Relaxed structures from a DFT study of a free-standing (100) film of 6 cation layers cut from anatase (I41/amd) TiO2; bare

They can include metastable forms, forms that only their symmetry keeps from distorting, and reference structures, such as a clean host or a free molecule. Many lattices were held, and may come from another functional. Learned potentials proposed many of the starting structures, and made any amorphous part.

A film (24 O and 12 Ti atoms), relaxed in r2SCAN+rVV10:
36
Lattice="3.7747 0 0 0 9.5298 0 0 0 23.8" pbc="T T F"
O 1.886 0.368 6.99
O 3.773 2.011 6.988
O 1.886 4.213 7.16
O 3.773 7.696 7.161
Ti 1.885 2.404 7.328
Ti 3.773 9.505 7.329
Ti 1.886 4.757 8.913
Ti 3.773 7.152 8.914
O 3.773 5.17 8.991
O 1.886 6.739 8.992
O 1.886 2.67 9.093
O 3.773 9.239 9.094
O 1.886 4.328 10.906
O 3.774 7.58 10.907
O 1.886 0.394 11.027
O 3.773 1.985 11.026
Ti 3.774 0.005 11.073
Ti 1.886 2.373 11.072
Ti 1.887 4.77 12.726
Ti 3.774 7.138 12.727
O 3.774 5.158 12.772
O 1.886 6.75 12.773
O 1.886 2.815 12.892
O 3.774 9.093 12.893
O 1.887 4.475 14.705
O 3.774 7.434 14.706
O 1.887 0.406 14.808
O 3.774 1.974 14.807
Ti 1.886 2.387 14.885
Ti 3.774 9.522 14.886
Ti 1.887 4.741 16.47
Ti 3.774 7.169 16.471
O 1.887 2.931 16.639
O 3.774 8.978 16.64
O 3.774 5.133 16.808
O 1.887 6.776 16.812
